Relaxed point defects in AgMg2InSe4 (Cm)

Each is one defect in a periodic cell, named by the atoms that it adds and removes. Nearby atoms may have rearranged, and its site needn't be the most stable one. Unless it was free, the lattice is the bulk crystal's, which may come from another functional.

One interstitial F atom (Ag6FIn6Mg12Se24, charge +1), loosely relaxed in r2SCAN+rVV10:
49
Lattice="4.3522 -6.3566 6.5498 4.3522 6.3566 6.5498 -11.0915 -6.3566 6.4917" pbc="T T T"
Se -1.037 -0.836 2.813
In -3.05 -2.474 3.03
Mg 1.881 0.246 3.825
Se 0.41 -1.854 4.46
Se -4.258 -2.321 5.219
Ag -10.838 -6.313 6.455
Ag -3.523 -4.539 6.462
Ag -3.454 -0.193 6.461
Ag 4.338 -2.277 6.608
Mg -0.006 2.099 6.949
Mg 0.081 -6.014 7.042
Mg -7.666 -4.117 7.099
Mg -0.132 -1.986 7.135
Se -1.339 -4.087 7.748
Se -1.272 0.131 7.82
Se -8.715 -6.269 7.855
F 1.672 -5.625 7.997
Se 2.279 1.889 8.243
Se 2.231 -2.257 8.276
Se -5.406 -4.169 8.382
In 2.355 -4.453 9.785
In -5.409 -6.287 9.91
In -5.463 -2.056 9.949
In 2.219 -0.174 9.867
Mg -1.713 -4.131 10.238
Mg 5.889 2.212 10.177
Mg -1.988 -8.433 10.282
Mg 6.008 -1.927 10.285
Mg -1.794 0.047 10.292
Se -3.168 -10.587 11.046
Se -3.033 -6.231 11.032
Se 4.716 -4.078 10.963
Se 4.591 0.12 11.009
Se -3.062 -2.065 11.061
Se 0.508 -4.401 11.526
Se -7.472 -10.65 11.615
Se 0.387 -0.28 11.623
Se -7.162 -6.395 11.73
Se -7.344 -2.027 11.678
Ag -6.688 -4.169 13.005
Ag 1.112 -2.388 13.097
Mg -3.351 -6.274 13.624
Mg -3.207 -2.023 13.656
Se -4.513 -8.379 14.336
Se -4.447 -4.11 14.301
Se 3.506 -1.957 14.448
Se -1.065 -6.327 14.886
Se -0.891 -2.102 14.918
In -1.213 -4.233 16.469

One interstitial F atom (Ag12FIn12Mg24Se48, charge -1), relaxed in r2SCAN+rVV10:
97
Lattice="6.7393 0 -13.0415 3.3696 12.7131 -6.5207 15.4437 0 0.0581" pbc="T T T"
Mg 21.191 12.686 -18.937
Se 20.055 10.568 -18.196
Se 12.363 12.621 -18.245
Se 23.517 12.673 -17.761
Se 15.825 10.587 -17.733
In 15.736 8.458 -16.178
In 15.727 12.703 -16.161
In 23.477 6.347 -16.1
In 23.48 10.587 -16.143
Mg 11.734 8.384 -15.869
Mg 11.703 12.625 -15.823
Mg 19.464 6.36 -15.731
Mg 19.448 10.598 -15.748
Se 10.418 10.511 -15.051
Se 18.157 4.236 -14.972
Se 18.128 8.48 -14.998
Se 18.112 12.708 -14.985
Se 10.367 6.362 -14.903
Se 13.872 8.5 -14.456
Se 13.911 4.239 -14.412
Se 21.622 6.292 -14.36
Se 21.625 10.622 -14.403
Ag 14.479 2.086 -13.038
Ag 14.474 6.393 -13.037
Ag 22.194 8.46 -13.022
Ag 14.465 10.604 -13.014
Ag 6.892 12.698 -12.991
Ag 6.903 4.235 -12.903
Mg 17.822 4.24 -12.394
Mg 17.82 8.502 -12.413
Mg 10.096 10.703 -12.445
Mg 10.034 2.138 -12.296
Mg 10.027 6.335 -12.298
Se 16.688 2.103 -11.691
Se 16.682 6.372 -11.691
Se 8.967 8.558 -11.733
Se 16.681 10.618 -11.675
Se 8.967 4.236 -11.379
Se 12.443 2.098 -11.227
Se 20.137 4.239 -11.208
Se 12.436 6.373 -11.229
Se 20.142 8.522 -11.233
Se 12.431 10.593 -11.219
In 20.043 2.088 -9.677
In 12.416 4.236 -9.685
In 20.043 6.386 -9.675
In 12.349 8.478 -9.642
In 20.115 10.606 -9.612
Mg 16.059 2.105 -9.25
Mg 8.33 8.56 -9.307
Mg 16.058 6.37 -9.249
Mg 16.084 10.592 -9.225
Mg 8.269 4.238 -8.773
Se 6.961 1.966 -8.632
Se 6.958 6.509 -8.626
Se 14.785 4.237 -8.479
Se 14.738 8.483 -8.476
Se 7.053 10.677 -8.525
Se 14.752 12.704 -8.481
Se 10.49 0.01 -7.919
Se 18.217 2.043 -7.91
Se 10.673 4.231 -7.877
Se 18.216 6.434 -7.909
Se 10.485 8.463 -7.919
Se 18.258 10.569 -7.874
Se 10.499 12.691 -7.935
F 7.778 4.235 -6.784
Ag 18.704 4.238 -6.595
Ag 11.136 2.092 -6.461
Ag 11.133 6.375 -6.47
Ag 3.534 8.491 -6.467
Ag 11.114 10.585 -6.511
Mg 6.88 2.535 -6.054
Mg 6.881 5.937 -6.049
Mg 14.514 0.005 -5.857
Mg 14.464 4.238 -5.872
Mg 14.518 8.471 -5.868
Mg 6.753 10.477 -5.917
Se 5.767 0.219 -5.234
Se 5.774 8.255 -5.23
Se 13.355 2.107 -5.123
Se 13.355 6.372 -5.132
Se 5.293 4.235 -5.044
Se 16.845 0.025 -4.654
Se 9.113 2.135 -4.666
Se 9.119 6.335 -4.666
Se 16.846 8.454 -4.661
Se 16.772 4.239 -4.642
In 8.989 0.008 -3.142
In 16.736 2.133 -3.055
In 9.042 4.235 -3.094
Mg 4.992 0.094 -2.829
Mg 12.725 2.109 -2.681
Mg 4.93 4.24 -2.603
Se 3.627 2.117 -1.86
Se 14.885 2.17 -1.312
Ag 0.045 0.011 -0.023
